Relaxed crystal structures

Ba2HfO4 (I4/mmm), no spin, relaxed in r2SCAN:
{"group": "I4/mmm", "cell": {"a": 4.166, "c": 13.482}, "sites": [["Ba", "4e", 0, 0, 0.3524], ["Hf", "2a", 0, 0, 0], ["O", "4c", 0, 0.5, 0], ["O", "4e", 0, 0, 0.1561]]}
